Relaxed structures from a DFT study of a Si dangling bond (backed by three Si, a centre of the Pb family) near the interface of SiO2 on Si0.75Ge0.25(110) strained to Si

They can include metastable forms and reference structures, such as a clean host or a free molecule. Learned potentials proposed many of the starting structures, and made any amorphous part.

A reaction's end (Ge24H7O74Si128, net moment 1 μB), relaxed in r2SCAN:
233
Lattice="10.8886 0 0 0 11.5491 0 -0.1192 0.8476 31.2664" pbc="T T T"
Si 1.504 4.097 0.55
Si 1.488 0.324 0.622
Si 7.928 2.16 0.632
Si 7.957 6.074 0.631
Si 2.858 6.038 0.68
Si 1.459 7.899 0.652
Si 2.721 9.882 0.706
Si 2.897 2.204 0.774
Si 6.674 4.131 0.838
Si 6.704 8.034 0.84
Si 8.072 9.93 0.809
Si 6.631 0.211 0.854
Si -0.002 0.301 2.505
Si 9.488 2.2 2.454
Si 0.012 4.117 2.454
Si 9.487 6.021 2.463
Ge 0.007 7.948 2.567
Si 9.534 9.922 2.623
Si 4.024 6.045 2.712
Si 3.982 9.903 2.694
Si 5.344 0.244 2.782
Si 4.04 2.177 2.787
Ge 5.396 4.119 2.813
Ge 5.388 7.993 2.792
Si 1.229 0.267 4.542
Si 8.155 2.189 4.467
Si 1.276 4.155 4.487
Si 8.193 6.039 4.495
Si 6.778 0.286 4.619
Ge 2.605 2.194 4.642
Si 2.659 6.042 4.602
Si 1.29 7.939 4.607
Ge 2.635 9.898 4.635
Ge 8.176 9.899 4.604
Si 6.85 4.124 4.662
Si 6.816 7.941 4.671
Si 10.843 0.24 6.51
Ge 9.459 2.166 6.483
Ge 10.861 4.147 6.493
Si 4.071 6.037 6.504
Si 9.487 6.083 6.467
Si 10.855 7.974 6.549
Si 5.448 0.252 6.562
Ge 4.065 2.203 6.59
Si 5.461 4.139 6.558
Si 5.424 7.966 6.571
Si 4.072 9.894 6.564
Si 9.504 9.885 6.581
Ge 8.113 6.057 8.427
Ge 1.335 0.265 8.474
Si 6.782 0.262 8.492
Si 2.693 2.218 8.532
Si 8.116 2.186 8.473
Si 1.323 4.101 8.478
Si 6.764 4.097 8.497
Ge 2.706 6.043 8.473
Si 1.328 7.991 8.477
Si 6.739 8.003 8.525
Si 2.728 9.871 8.503
Si 8.137 9.894 8.499
Si 9.479 2.182 10.399
Si -0.02 4.077 10.406
Si 4.066 6.08 10.432
Ge 9.537 6.056 10.403
Si 0.007 8.015 10.433
Si 9.505 9.899 10.414
Ge 5.397 11.815 10.448
Si 10.848 11.818 10.444
Si 4.002 2.2 10.463
Ge 5.408 4.12 10.465
Si 5.417 7.982 10.48
Si 4.028 9.862 10.47
Si 8.125 2.189 12.331
Si 1.312 4.096 12.345
Si 2.672 2.184 12.393
Si 6.772 4.092 12.423
Ge 8.126 6.05 12.391
Ge 2.664 6.062 12.354
Si 1.3 8.021 12.405
Si 6.735 7.986 12.434
Si 2.703 9.897 12.421
Ge 8.147 9.898 12.385
Si 1.337 11.803 12.364
Si 6.763 11.836 12.41
Si 4.046 2.179 14.316
Ge 9.514 2.218 14.267
Si 5.42 4.078 14.35
Si 0.004 4.155 14.292
Ge 4.091 6.069 14.331
Si 9.531 6.062 14.309
Si -0.038 7.983 14.344
Si 5.404 11.831 14.337
Si 5.423 8.029 14.398
Si 4.031 9.919 14.39
Si 9.478 9.869 14.367
Ge 0.01 11.779 14.357
Si 1.443 4.112 16.153
Ge 8.107 6.044 16.223
Si 8.062 9.913 16.244
Si 2.752 2.174 16.268
Ge 8.197 2.197 16.293
Si 6.734 4.094 16.287
Si 2.721 6.042 16.268
Si 6.739 11.838 16.27
Ge 1.298 7.979 16.359
Si 6.702 8.011 16.388
Si 2.706 9.928 16.376
Si 1.338 11.846 16.357
Si 4.162 2.202 18.136
Si 0.204 4.176 18.082
Si 9.541 5.939 18.098
Si 9.379 9.968 18.149
Si 9.666 2.323 18.2
Si 4.02 6.03 18.203
Si 5.439 11.787 18.234
Si 5.438 4.148 18.257
Si 10.658 7.994 18.254
Si -0.059 11.793 18.267
Si 5.307 7.96 18.36
Si 3.985 9.966 18.38
O 8.617 2.758 19.404
O 8.604 5.51 19.395
O 1.193 4.221 19.492
O 8.489 10.112 19.541
O 2.941 2.179 19.585
H 2.226 2.885 19.575
O 6.373 4.125 19.628
O 3.08 6.074 19.569
O 6.395 11.75 19.58
O 0.778 11.505 19.665
O 6.111 7.681 19.798
O 3.102 10.263 19.761
Si 7.956 4.133 19.957
Si 1.925 5.371 20.43
H 3.19 2.001 20.522
Si 0.24 7.922 20.529
Si 7.414 10.866 20.471
Si 1.746 10.598 20.592
O 0.906 6.487 20.972
O 1.1 9.195 21.066
H 9.812 7.979 21.192
Si 6.117 8.192 21.325
O 6.651 9.72 21.325
O 8.258 4.121 21.521
O 8.097 11.892 21.517
O 2.561 4.58 21.682
O 1.976 11.467 21.933
O 4.634 8.219 21.996
O 6.994 7.212 22.297
O 3.075 2.135 22.438
O 4.985 3.974 22.598
Si 3.388 3.716 22.74
Si 7.731 0.83 23.014
O 6.631 2.009 23.028
Si 8.746 4.602 22.962
O 9.199 6.163 23.023
Si 2.106 0.994 23.126
O 10.002 3.726 23.447
Si 8.109 7.276 23.489
O 0.752 1.714 23.634
Si 6.119 3.41 23.633
Si 4.455 8.347 23.602
O 8.433 8.868 23.661
O 9.075 1.275 23.764
O 7.047 11.167 23.8
O 7.403 4.366 23.864
O 3.224 9.308 23.971
Si 10.242 2.3 24.181
O 4.107 6.873 24.204
O 5.833 8.925 24.245
O 2.943 3.985 24.272
Si 7.245 9.709 24.42
O 2.773 11.828 24.419
O 0.827 10.192 24.791
H 0.372 9.35 24.864
O 7.821 6.852 25.047
Si 2.431 10.323 24.954
O 5.359 3.267 25.065
Si 3.908 3.786 25.577
Si 3.597 6.707 25.739
O 10.143 2.544 25.785
O 1.993 6.955 25.832
O 7.61 9.912 25.98
O 10.284 7.172 26.119
O 9.083 4.889 26.327
O 3.994 5.237 26.292
Si 8.808 6.484 26.285
O 3.274 2.677 26.539
O 2.882 10.062 26.491
H 6.703 12.252 26.49
O 4.352 7.857 26.57
Si 0.801 7.044 26.922
Si 9.47 3.446 26.954
Si 6.786 10.885 27.003
O 5.32 10.273 27.179
Si 4.071 9.287 27.279
O 8.131 2.805 27.613
O 8.132 7.043 27.635
O 1.366 1.321 27.791
O 0.873 5.773 27.889
O 1.022 8.326 27.867
Si 2.646 2.284 27.964
O 10.479 3.594 28.212
O 7.482 10.87 28.459
O 9.862 12.033 28.552
O 2.177 3.644 28.714
O 9.694 9.43 28.706
Si 0.793 4.475 28.828
O 3.848 8.897 28.836
O 3.729 1.48 28.86
O 7.361 4.953 28.904
Si 7.446 3.355 28.981
Si 7.412 6.552 28.991
Si 0.536 12.133 28.965
O 5.925 2.829 29.058
O 5.907 7.154 29.067
Si 0.37 9.19 29.053
O 1.119 10.627 29.122
Si 8.94 10.811 29.104
Si 4.756 7.998 29.845
Si 4.801 2.063 29.922
O 8.3 2.918 30.299
O 8.305 6.976 30.287
O 0.66 1.342 30.391
O 0.547 4.875 30.373
O 0.496 8.509 30.509
O 3.77 6.989 30.643
O 8.874 10.898 30.709
O 5.52 0.903 30.784
H 3.547 10.746 30.833
O 4 3.057 30.914
O 5.51 9.007 30.854
H 5.583 5.029 30.984

A reaction's end (Ge24H7O74Si128, net moment 1 μB), relaxed in r2SCAN:
233
Lattice="10.8886 0 0 0 11.5491 0 -0.1192 0.8476 31.2664" pbc="T T T"
Si 1.517 4.096 0.548
Si 1.503 0.324 0.617
Si 7.944 2.162 0.636
Si 7.98 6.08 0.636
Si 2.871 6.037 0.681
Si 1.474 7.902 0.653
Si 2.737 9.884 0.701
Si 2.909 2.205 0.773
Si 6.696 4.136 0.838
Si 6.724 8.038 0.845
Si 8.086 9.938 0.807
Si 6.643 0.217 0.855
Si 0.017 0.306 2.505
Si 9.508 2.204 2.456
Si 0.03 4.123 2.458
Si 9.509 6.028 2.467
Ge 0.029 7.954 2.573
Si 9.553 9.927 2.62
Si 4.038 6.051 2.714
Si 4 9.908 2.691
Si 5.359 0.251 2.784
Si 4.056 2.184 2.787
Ge 5.413 4.125 2.81
Ge 5.406 7.998 2.795
Si 1.25 0.274 4.541
Si 8.173 2.197 4.465
Si 1.297 4.163 4.491
Si 8.213 6.047 4.493
Si 6.798 0.293 4.617
Ge 2.624 2.203 4.643
Si 2.679 6.05 4.606
Si 1.312 7.948 4.611
Ge 2.657 9.906 4.633
Ge 8.197 9.907 4.601
Si 6.868 4.133 4.657
Si 6.836 7.949 4.671
Si 10.862 0.249 6.509
Ge 9.479 2.175 6.48
Ge -0.008 4.155 6.496
Si 4.093 6.047 6.506
Si 9.508 6.093 6.465
Si 5.471 0.263 6.558
Ge 4.088 2.212 6.585
Si 5.482 4.148 6.554
Si -0.014 7.984 6.55
Si 5.446 7.977 6.57
Si 4.094 9.904 6.558
Si 9.524 9.894 6.58
Ge 8.135 6.068 8.421
Ge 1.357 0.273 8.47
Si 6.803 0.272 8.489
Si 2.715 2.227 8.522
Si 8.138 2.196 8.468
Si 1.348 4.113 8.481
Si 6.787 4.108 8.492
Ge 2.732 6.055 8.475
Si 1.352 8.002 8.476
Si 6.761 8.011 8.525
Si 2.752 9.881 8.495
Si 8.158 9.904 8.499
Si 9.503 2.195 10.395
Si 0 4.094 10.411
Si 4.09 6.092 10.435
Ge 9.557 6.071 10.394
Si 0.031 8.026 10.429
Si 9.528 9.908 10.415
Si -0.021 11.827 10.44
Ge 5.42 11.822 10.445
Si 4.025 2.208 10.453
Ge 5.432 4.13 10.459
Si 5.444 7.995 10.481
Si 4.049 9.87 10.462
Si 8.155 2.196 12.328
Si 2.687 2.198 12.374
Si 1.324 4.111 12.358
Si 6.806 4.106 12.41
Ge 2.685 6.072 12.355
Ge 8.153 6.064 12.38
Si 1.317 8.029 12.408
Si 6.763 8.002 12.438
Si 2.718 9.907 12.406
Ge 8.183 9.911 12.392
Si 1.357 11.813 12.367
Si 6.793 11.842 12.403
Si 4.086 2.191 14.255
Ge 9.536 2.224 14.273
Si 5.447 4.091 14.324
Si 0.016 4.165 14.311
Ge 4.109 6.076 14.333
Si 9.535 6.076 14.312
Si 5.429 11.831 14.318
Si -0.022 7.988 14.355
Si 5.439 8.04 14.394
Si 4.044 9.923 14.368
Si 9.498 9.877 14.396
Ge 0.038 11.792 14.371
Si 2.844 2.232 16.218
Si 1.468 4.116 16.167
Ge 8.081 6.074 16.202
Ge 8.194 2.193 16.279
Si 6.754 4.105 16.267
Si 2.739 6.048 16.269
Si 8.073 9.915 16.275
Si 6.74 11.831 16.268
Ge 1.313 7.979 16.359
Si 6.679 8.028 16.405
Si 2.741 9.898 16.357
Si 1.461 11.879 16.52
H 2.237 0.491 17.895
Si 9.529 5.955 18.05
Si 0.185 4.197 18.081
Si 4.137 2.227 18.213
Si 9.648 2.338 18.189
Si 5.471 4.137 18.241
Si 4.026 5.988 18.218
Si 9.39 9.95 18.197
Si 5.427 11.8 18.23
Si 10.688 7.981 18.262
Si 10.793 11.813 18.333
Si 5.273 7.947 18.398
Si 3.976 9.966 18.393
O 8.612 2.786 19.393
O 8.63 5.538 19.373
O 3.166 2.41 19.545
O 0.959 4.363 19.538
O 6.424 11.723 19.544
O 6.398 4.175 19.613
O 3.081 5.944 19.563
O 8.49 10.057 19.58
H 2.478 1.76 19.726
O 3.026 10.253 19.733
O 0.748 11.609 19.748
O 6.1 7.665 19.818
Si 7.976 4.17 19.952
Si 1.893 5.322 20.457
Si 7.406 10.847 20.479
Si 0.262 7.909 20.555
Si 1.717 10.634 20.628
O 1.027 6.56 21.043
O 1.015 9.254 21.073
H 9.806 7.912 21.162
Si 6.101 8.184 21.346
O 6.62 9.718 21.331
O 8.29 4.156 21.51
O 8.085 11.881 21.518
O 2.476 4.514 21.714
O 4.617 8.205 22.012
O 2.002 11.459 21.977
O 6.986 7.213 22.317
O 3.119 2.099 22.637
O 4.959 3.996 22.586
Si 3.365 3.693 22.754
Si 7.707 0.841 23.007
O 6.623 2.03 22.996
Si 8.744 4.614 22.968
O 9.2 6.176 23.044
Si 2.105 0.974 23.192
O 9.986 3.727 23.467
Si 8.104 7.284 23.506
O 0.72 1.682 23.647
Si 6.096 3.426 23.605
Si 4.441 8.333 23.619
O 8.413 8.88 23.673
O 9.043 1.282 23.772
O 7.384 4.384 23.84
O 7.018 11.182 23.798
O 3.191 9.265 23.994
Si 10.224 2.292 24.185
O 4.136 6.858 24.234
O 2.951 4.069 24.288
O 5.812 8.939 24.252
Si 7.221 9.726 24.421
O 2.686 11.764 24.502
H 0.355 9.203 24.846
O 0.778 10.064 24.852
Si 2.378 10.249 24.993
O 5.358 3.27 25.05
O 7.828 6.86 25.068
Si 3.914 3.801 25.572
O 10.136 2.531 25.793
Si 3.63 6.693 25.769
O 2.026 6.957 25.868
O 7.582 9.933 25.984
O 10.306 7.162 26.119
O 9.091 4.887 26.339
O 4.027 5.231 26.336
Si 8.827 6.483 26.29
H 6.667 0.721 26.503
O 3.278 2.682 26.531
O 2.859 10 26.525
O 4.393 7.843 26.599
Si 0.817 7.035 26.935
Si 9.474 3.44 26.957
Si 6.763 10.902 27.01
O 5.301 10.285 27.211
Si 4.075 9.268 27.3
O 8.134 2.804 27.621
O 8.165 7.045 27.648
O 1.385 1.309 27.794
O 0.878 5.756 27.894
O 1.015 8.304 27.902
Si 2.661 2.281 27.954
O 10.483 3.58 28.22
O 7.481 10.891 28.46
O 9.873 12.037 28.55
O 2.184 3.63 28.724
O 9.687 9.435 28.715
Si 0.799 4.46 28.83
O 3.747 1.485 28.857
O 7.394 4.957 28.929
O 3.855 8.877 28.86
Si 7.463 3.358 28.989
Si 7.444 6.556 29.001
Si 0.547 12.13 28.963
O 5.939 2.845 29.075
O 5.938 7.154 29.088
Si 0.361 9.187 29.066
O 1.118 10.62 29.135
Si 8.941 10.823 29.098
Si 4.813 2.068 29.921
Si 4.778 7.988 29.858
O 8.317 2.912 30.307
O 8.336 6.984 30.299
O 0.669 1.34 30.392
O 0.556 4.866 30.378
O 0.48 8.519 30.532
O 3.802 6.973 30.664
O 8.878 10.916 30.706
O 5.532 0.91 30.789
H 3.565 10.749 30.83
O 4.013 3.06 30.92
O 5.522 9.006 30.868
H 5.603 5.032 30.987

A reaction's end (Ge24H7O74Si128, net moment 1 μB), relaxed in HSE06:
233
Lattice="10.8886 0 0 0 11.5491 0 -0.1192 0.8476 31.2664" pbc="T T T"
Si 1.497 0.322 0.645
Si 1.511 4.098 0.559
Si 7.964 6.079 0.643
Si 7.933 2.167 0.656
Si 2.863 6.042 0.686
Si 1.465 7.903 0.671
Si 2.728 9.883 0.73
Si 2.901 2.205 0.789
Si 8.065 9.939 0.816
Si 6.629 0.222 0.868
Si 6.682 4.138 0.854
Si 6.709 8.035 0.854
Si 0 0.304 2.518
Si 9.495 2.203 2.47
Si 0.016 4.122 2.461
Si 9.492 6.023 2.472
Ge 0.011 7.95 2.582
Si 9.538 9.926 2.624
Si 4.026 6.048 2.72
Si 3.989 9.906 2.712
Si 5.346 0.248 2.796
Si 4.048 2.181 2.797
Ge 5.402 4.125 2.827
Ge 5.391 7.994 2.805
Si 1.233 0.268 4.548
Si 8.159 2.192 4.473
Si 1.282 4.162 4.49
Si 8.2 6.042 4.499
Si 6.785 0.289 4.624
Ge 2.606 2.198 4.647
Si 2.665 6.045 4.608
Si 1.297 7.94 4.618
Ge 2.641 9.9 4.649
Ge 8.183 9.902 4.606
Si 6.86 4.128 4.671
Si 6.824 7.941 4.679
Si 10.847 0.239 6.511
Ge 9.466 2.167 6.485
Ge -0.024 4.152 6.493
Si 4.081 6.04 6.504
Si 9.495 6.089 6.465
Si 5.459 0.254 6.564
Ge 4.078 2.206 6.586
Si 5.47 4.144 6.56
Si 5.432 7.968 6.574
Si 10.861 7.977 6.553
Si 4.085 9.896 6.569
Si 9.512 9.885 6.582
Ge 8.119 6.063 8.42
Ge 1.347 0.266 8.465
Si 6.794 0.262 8.489
Si 2.701 2.222 8.52
Si 8.123 2.188 8.471
Si 1.334 4.104 8.473
Si 6.774 4.1 8.492
Ge 2.716 6.048 8.471
Si 1.339 7.997 8.473
Si 6.745 8.008 8.524
Si 2.74 9.872 8.502
Si 8.146 9.895 8.496
Si 4.015 2.202 10.441
Si 9.493 2.186 10.39
Si -0.01 4.08 10.396
Si 4.079 6.089 10.428
Ge 9.553 6.064 10.388
Si 0.021 8.022 10.425
Si 9.518 9.9 10.404
Si -0.034 11.818 10.428
Ge 5.406 11.813 10.439
Ge 5.415 4.125 10.455
Si 5.428 7.987 10.477
Si 4.038 9.861 10.465
Si 8.135 2.193 12.313
Si 1.326 4.104 12.328
Si 1.352 11.8 12.335
Si 2.676 2.186 12.354
Si 6.79 4.099 12.401
Ge 2.681 6.072 12.353
Ge 8.141 6.058 12.372
Si 1.305 8.027 12.396
Si 6.743 7.992 12.427
Si 2.715 9.894 12.413
Ge 8.161 9.898 12.375
Si 6.779 11.839 12.393
Si 4.078 2.181 14.241
Ge 9.53 2.228 14.243
Si 5.435 4.081 14.318
Si 0.016 4.165 14.27
Ge 4.121 6.082 14.327
Si 9.545 6.067 14.288
Si -0.032 7.988 14.331
Ge 0.013 11.781 14.313
Si 5.423 11.83 14.313
Si 5.449 8.048 14.399
Si 4.048 9.924 14.384
Si 9.486 9.872 14.363
Si 1.466 4.122 16.114
Si 2.772 2.176 16.158
Ge 8.101 6.043 16.186
Ge 8.218 2.202 16.274
Si 6.735 4.084 16.255
Si 2.746 6.047 16.262
Ge 1.311 7.984 16.339
Si 8.098 9.944 16.26
Si 1.359 11.847 16.285
Si 6.742 11.848 16.251
Si 6.733 8.037 16.387
Si 2.728 9.93 16.367
Si 0.226 4.212 18.044
Si 4.132 2.187 18.059
Si 9.532 5.938 18.054
Si 9.705 2.348 18.172
Si 5.44 4.122 18.231
Si 4.052 6.02 18.196
Si 10.651 7.987 18.212
Si 9.433 10.003 18.171
Si 0.012 11.835 18.221
Si 5.439 11.778 18.215
Si 5.336 7.952 18.348
Si 4.01 9.947 18.377
O 8.608 5.49 19.348
H 2.235 1.407 19.448
O 2.839 2.195 19.379
O 8.675 2.752 19.395
H 2.245 3.006 19.429
O 1.226 4.286 19.442
O 6.413 11.752 19.541
O 6.4 4.068 19.574
O 3.16 6.051 19.588
O 8.542 10.169 19.552
O 1.052 11.706 19.551
O 6.114 7.682 19.796
O 3.157 10.218 19.788
Si 7.977 4.115 19.926
Si 1.964 5.396 20.427
Si 0.236 7.94 20.474
Si 7.423 10.889 20.459
Si 1.801 10.642 20.571
O 0.988 6.562 20.941
O 0.991 9.308 20.935
H 9.825 7.945 21.166
Si 6.13 8.201 21.321
O 6.665 9.726 21.286
O 8.26 4.13 21.49
O 8.069 11.92 21.519
O 2.517 4.565 21.683
O 1.962 11.47 21.937
O 4.655 8.225 22.004
O 7.011 7.23 22.29
O 3.038 2.133 22.563
O 4.943 3.968 22.582
Si 3.348 3.707 22.75
Si 8.717 4.597 22.944
Si 7.687 0.831 23.02
O 6.593 2.009 23.034
O 9.188 6.152 23.014
Si 2.066 0.985 23.155
O 9.951 3.702 23.446
Si 8.116 7.276 23.492
O 0.681 1.667 23.633
Si 6.077 3.416 23.614
Si 4.47 8.343 23.609
O 8.44 8.867 23.666
O 9.015 1.267 23.799
O 7.359 4.379 23.819
O 7.01 11.148 23.776
O 3.248 9.314 23.971
Si 10.194 2.283 24.189
O 4.103 6.879 24.214
O 2.93 4.062 24.277
O 5.852 8.899 24.253
Si 7.247 9.706 24.416
O 2.693 11.793 24.449
O 0.82 10.077 24.808
H 0.396 9.223 24.885
Si 2.413 10.28 24.967
O 5.333 3.284 25.053
O 7.846 6.851 25.051
Si 3.89 3.812 25.571
O 10.12 2.542 25.791
Si 3.605 6.713 25.751
O 2.005 6.972 25.862
O 7.614 9.937 25.968
O 10.297 7.156 26.142
O 9.074 4.886 26.339
O 4 5.249 26.309
Si 8.817 6.479 26.297
H 6.689 0.718 26.478
O 3.252 2.698 26.527
O 2.89 10.035 26.497
O 4.376 7.856 26.576
Si 0.811 7.045 26.949
Si 9.469 3.449 26.966
Si 6.788 10.902 26.992
O 5.329 10.279 27.179
Si 4.091 9.283 27.283
O 8.142 2.81 27.646
O 8.136 7.039 27.644
O 1.388 1.315 27.819
O 0.896 5.776 27.911
O 1.01 8.322 27.898
Si 2.658 2.293 27.962
O 10.493 3.605 28.208
O 7.5 10.895 28.438
O 9.883 12.037 28.574
O 2.185 3.643 28.721
O 9.695 9.442 28.733
O 3.762 1.507 28.845
Si 0.805 4.474 28.837
O 3.875 8.894 28.84
O 7.385 4.96 28.933
Si 7.464 3.365 29.012
Si 7.426 6.556 29.006
Si 0.554 12.13 28.987
O 5.944 2.851 29.096
O 5.92 7.148 29.088
Si 0.367 9.195 29.078
O 1.126 10.623 29.144
Si 8.943 10.826 29.109
Si 4.809 2.079 29.933
Si 4.769 7.995 29.856
O 8.314 2.931 30.33
O 8.312 6.985 30.303
O 0.677 1.331 30.415
O 0.562 4.866 30.383
O 0.493 8.524 30.536
O 3.776 6.997 30.655
O 8.844 10.914 30.709
O 5.519 0.921 30.802
O 3.992 3.058 30.923
O 5.519 9 30.868
H 3.556 10.748 30.859
H 5.589 5.028 31.004

A reaction's end (Ge24H7O74Si128, net moment 1 μB), relaxed in HSE06:
233
Lattice="10.8886 0 0 0 11.5491 0 -0.1192 0.8476 31.2664" pbc="T T T"
Si 1.493 0.326 0.641
Si 1.509 4.104 0.55
Si 7.959 6.087 0.641
Si 7.93 2.173 0.654
Si 2.861 6.048 0.68
Si 1.461 7.908 0.663
Si 2.724 9.887 0.725
Si 2.896 2.21 0.787
Si 6.701 8.042 0.846
Si 8.06 9.944 0.809
Si 6.626 0.229 0.867
Si 6.679 4.144 0.851
Si -0.002 0.312 2.517
Si 9.494 2.213 2.468
Si 0.014 4.132 2.456
Si 9.488 6.032 2.47
Ge 0.009 7.959 2.577
Si 9.535 9.934 2.618
Si 4.022 6.057 2.716
Si 3.985 9.915 2.708
Si 5.342 0.257 2.793
Si 4.043 2.189 2.798
Ge 5.398 4.133 2.823
Ge 5.388 8.003 2.801
Si 8.157 2.203 4.47
Si 1.279 4.172 4.488
Si 8.198 6.052 4.497
Si 1.23 0.279 4.55
Si 6.782 0.3 4.621
Si 2.662 6.057 4.604
Si 1.294 7.952 4.615
Ge 2.638 9.912 4.646
Ge 8.181 9.914 4.602
Ge 2.605 2.209 4.652
Si 6.856 4.139 4.667
Si 6.823 7.953 4.675
Si 10.846 0.253 6.516
Ge 9.462 2.178 6.482
Ge -0.025 4.161 6.494
Si 4.079 6.053 6.5
Si 9.493 6.1 6.465
Si 5.455 0.267 6.56
Ge 4.073 2.218 6.595
Si 5.467 4.155 6.556
Si 5.431 7.981 6.571
Si 10.858 7.99 6.551
Si 4.081 9.908 6.566
Si 9.508 9.898 6.58
Ge 8.118 6.073 8.421
Ge 1.343 0.277 8.477
Si 6.788 0.276 8.486
Si 2.699 2.232 8.537
Si 8.121 2.2 8.467
Si 1.332 4.116 8.477
Si 6.77 4.111 8.489
Ge 2.714 6.061 8.468
Si 1.336 8.009 8.472
Si 6.744 8.018 8.524
Si 2.738 9.883 8.5
Si 8.142 9.909 8.495
Si -0.035 0.283 10.445
Si 9.486 2.197 10.389
Si -0.014 4.093 10.403
Si 4.074 6.098 10.424
Ge 9.546 6.075 10.392
Si 0.016 8.034 10.423
Si 9.512 9.913 10.407
Ge 5.402 11.826 10.438
Si 4.005 2.212 10.472
Ge 5.412 4.135 10.453
Si 5.426 7.998 10.477
Si 4.033 9.873 10.466
Si 8.135 2.204 12.317
Si 1.313 4.108 12.344
Ge 2.667 6.076 12.342
Si 2.678 2.199 12.406
Si 6.789 4.108 12.396
Ge 8.142 6.067 12.38
Si 1.305 8.037 12.396
Si 6.744 8.003 12.43
Si 2.702 9.913 12.408
Ge 8.161 9.91 12.379
Si 1.339 11.817 12.371
Si 6.777 11.848 12.389
Si 4.07 2.196 14.308
Ge 9.519 2.224 14.254
Si 5.432 4.097 14.303
Si 0.013 4.159 14.292
Ge 4.097 6.081 14.315
Si 9.546 6.082 14.299
Si -0.021 7.998 14.345
Si 5.408 11.836 14.296
Si 5.419 8.049 14.382
Si 4.026 9.933 14.373
Si 9.48 9.87 14.37
Ge 0.012 11.786 14.369
Si 1.477 4.086 16.134
Ge 8.161 2.194 16.25
Si 6.767 4.136 16.215
Si 2.724 6.038 16.249
Ge 8.099 6.099 16.189
Si 8.062 9.919 16.245
Si 6.735 11.827 16.221
Si 2.821 2.169 16.286
Si 1.373 11.864 16.34
Ge 1.318 7.984 16.351
Si 6.665 8.033 16.389
Si 2.718 9.937 16.364
Si 0.172 4.182 18.019
Si 9.551 5.972 18.039
Si 9.601 2.34 18.145
Si 9.442 9.964 18.12
Si 4.217 2.228 18.237
Si 5.49 4.171 18.171
Si 4.005 5.988 18.198
Si 5.47 11.796 18.196
Si 10.713 7.998 18.265
Si 5.25 7.952 18.375
Si 3.985 10.002 18.377
Si 0.393 0.698 18.463
H 1.413 1.672 18.958
O 8.615 2.798 19.378
O 8.663 5.545 19.363
O 6.414 4.211 19.541
O 1 4.268 19.452
O 3.058 5.922 19.54
O 8.628 10.228 19.516
O 6.457 11.718 19.513
O 0.529 11.071 19.631
O 3.497 2.451 19.705
O 3.073 10.379 19.721
O 6.092 7.676 19.785
Si 7.978 4.187 19.918
H 3.303 1.72 20.293
Si 1.873 5.247 20.399
Si 7.481 10.889 20.436
Si 0.32 7.866 20.559
Si 1.709 10.509 20.601
O 0.927 6.424 20.97
O 1.288 9.046 21.121
H 9.89 8.009 21.204
O 6.751 9.698 21.249
Si 6.151 8.2 21.306
O 8.249 4.165 21.482
O 8.096 11.924 21.51
O 2.452 4.481 21.682
O 1.841 11.486 21.875
O 4.677 8.267 21.987
O 7.01 7.222 22.289
O 3.049 2.057 22.545
O 4.92 3.939 22.56
Si 3.328 3.645 22.712
Si 8.7 4.608 22.942
Si 7.69 0.83 23.006
O 6.606 2.014 23.009
O 9.187 6.158 23.031
Si 2.015 0.955 23.124
O 9.918 3.698 23.451
Si 8.109 7.279 23.495
O 0.664 1.683 23.625
Si 6.063 3.411 23.59
Si 4.472 8.343 23.592
O 8.433 8.869 23.665
O 6.992 11.145 23.743
O 9.005 1.25 23.816
O 7.332 4.394 23.803
O 3.24 9.295 23.955
Si 10.176 2.283 24.189
O 2.915 3.995 24.248
O 4.108 6.875 24.189
O 5.846 8.899 24.256
Si 7.239 9.714 24.404
O 2.631 11.75 24.415
H 0.395 9.133 24.836
O 0.795 10.001 24.81
Si 2.385 10.24 24.949
O 5.329 3.264 25.034
O 7.834 6.859 25.056
Si 3.878 3.784 25.539
Si 3.599 6.701 25.722
O 10.114 2.543 25.793
O 1.999 6.974 25.842
O 7.611 9.962 25.953
O 10.293 7.154 26.135
O 9.064 4.888 26.34
O 3.978 5.229 26.267
Si 8.812 6.481 26.293
H 6.651 0.726 26.484
O 3.257 2.681 26.523
O 2.884 10.018 26.479
O 4.368 7.832 26.567
Si 0.811 7.044 26.935
Si 9.464 3.451 26.964
Si 6.774 10.906 26.984
O 5.325 10.258 27.17
Si 4.084 9.264 27.264
O 8.138 2.812 27.648
O 8.14 7.043 27.646
O 1.385 1.313 27.819
O 0.904 5.774 27.896
O 1.005 8.317 27.894
Si 2.658 2.289 27.956
O 10.489 3.61 28.206
O 7.492 10.898 28.428
O 9.878 12.038 28.57
O 2.185 3.64 28.715
O 9.688 9.443 28.728
O 3.758 1.507 28.849
Si 0.808 4.476 28.825
O 3.868 8.885 28.826
O 7.385 4.964 28.94
Si 7.462 3.369 29.012
Si 7.428 6.56 29.005
Si 0.549 12.129 28.984
O 5.941 2.857 29.101
O 5.921 7.151 29.089
Si 0.361 9.193 29.07
O 1.12 10.621 29.141
Si 8.935 10.826 29.099
Si 4.766 7.997 29.847
Si 4.806 2.083 29.933
O 8.312 2.933 30.331
O 8.311 6.991 30.305
O 0.669 1.329 30.414
O 0.566 4.873 30.373
O 0.487 8.526 30.532
O 3.776 7 30.654
O 8.834 10.916 30.701
O 5.515 0.926 30.804
O 3.991 3.062 30.927
O 5.511 9.006 30.862
H 3.554 10.754 30.856
H 5.584 5.033 31.003
